Relaxed point defects in AgAlBe2O4 (P-3m1)

Each is one defect in a periodic cell, named by the atoms that it adds and removes. Nearby atoms may have rearranged, and its site needn't be the most stable one. Unless it was free, the lattice is the bulk crystal's, which may come from another functional.

One O vacancy (Ag16Al16Be32O63), relaxed in HSE06:
127
Lattice="0 0 10.4645 11.1751 0 0 -5.5876 9.6779 0" pbc="T T T"
Ag 0 0 0.701
O 5.588 0.003 2.131
O 4.192 2.42 2.127
O 6.983 2.42 2.127
O -1.415 2.47 2.149
O 1.415 2.47 2.149
O 0 4.848 2.136
O 2.796 4.838 2.131
O 5.588 4.838 2.127
O 8.379 4.838 2.131
O -4.156 7.218 2.149
O 4.156 7.218 2.149
O -1.389 7.254 2.136
O 1.389 7.254 2.136
O -2.741 9.669 2.149
O 2.741 9.669 2.149
Be 2.808 1.621 2.63
Be 5.588 1.618 2.618
Be 8.367 1.621 2.63
Be 4.195 4.03 2.618
Be 6.98 4.03 2.618
Be -1.419 4.075 2.626
Be 1.419 4.075 2.626
Be -2.768 6.412 2.626
Be 2.768 6.412 2.626
Be 5.588 6.435 2.63
Be 0 6.452 2.624
Be -1.349 8.869 2.626
Be 1.349 8.869 2.626
Be 0 1.954 2.672
Be -3.895 8.701 2.672
Be 3.895 8.701 2.672
O 0 1.62 4.205
O 2.801 1.617 4.246
O 5.588 1.614 4.245
O 8.374 1.617 4.246
O 4.191 4.032 4.245
O 6.984 4.032 4.245
O 5.588 6.443 4.246
O -4.185 8.868 4.205
O 4.185 8.868 4.205
O -1.398 4.041 4.252
O 1.398 4.041 4.252
O -2.787 6.447 4.252
O 2.787 6.447 4.252
O 0 6.452 4.254
O -1.389 8.868 4.252
O 1.389 8.868 4.252
Al 0 0 5.207
Al 2.802 0.007 5.235
Al 5.588 0.002 5.238
Al 8.373 0.007 5.235
Al 1.407 2.423 5.235
Al 4.195 2.422 5.23
Al 6.98 2.422 5.23
Al 9.768 2.423 5.235
Al 0 4.842 5.238
Al 2.795 4.838 5.238
Al 5.588 4.834 5.23
Al 8.38 4.838 5.238
Al 4.193 7.248 5.235
Al 6.982 7.248 5.235
Al -1.394 7.257 5.238
Al 1.394 7.257 5.238
O 1.393 0.804 6.172
O 4.194 0.81 6.207
O 6.981 0.81 6.207
O 9.782 0.804 6.172
O 0 3.22 6.194
O 2.799 3.227 6.207
O 5.588 3.226 6.211
O 8.376 3.227 6.207
O -1.397 5.645 6.216
O 1.397 5.645 6.216
O 4.192 5.64 6.207
O 6.983 5.64 6.207
O -2.799 8.068 6.194
O 0 8.065 6.216
O 2.799 8.068 6.194
O 5.588 8.07 6.172
Be 1.35 0.779 7.837
Be 4.182 0.803 7.841
Be 6.993 0.803 7.841
Be 9.825 0.779 7.837
Be 0 3.216 7.833
Be 2.787 3.22 7.841
Be 5.588 3.226 7.845
Be 8.388 3.22 7.841
Be -1.398 5.645 7.848
Be 1.398 5.645 7.848
Be 4.192 5.654 7.841
Be 6.983 5.654 7.841
Be -2.802 8.07 7.833
Be 0 8.066 7.848
Be 2.802 8.07 7.833
Be 5.588 8.119 7.837
O 0 0 8.275
O 5.588 0 8.328
O -1.396 2.42 8.295
O 1.396 2.42 8.295
O 4.19 2.419 8.329
O 6.985 2.419 8.329
O -2.794 4.839 8.328
O 0 4.837 8.328
O 2.794 4.839 8.328
O 5.588 4.84 8.329
O -4.19 7.259 8.295
O -1.399 7.259 8.328
O 1.399 7.259 8.328
O 4.19 7.259 8.295
O -2.794 9.677 8.295
O 2.794 9.677 8.295
Ag -1.364 2.367 10.429
Ag 1.364 2.367 10.429
Ag -4.22 7.313 10.429
Ag 4.22 7.313 10.429
Ag -2.856 9.676 10.429
Ag 2.856 9.676 10.429
Ag 5.588 0.001 10.459
Ag 4.179 2.413 10.458
Ag 6.996 2.413 10.458
Ag -2.794 4.839 10.459
Ag 0 4.827 10.461
Ag 2.794 4.839 10.459
Ag 5.588 4.852 10.458
Ag -1.407 7.264 10.461
Ag 1.407 7.264 10.461
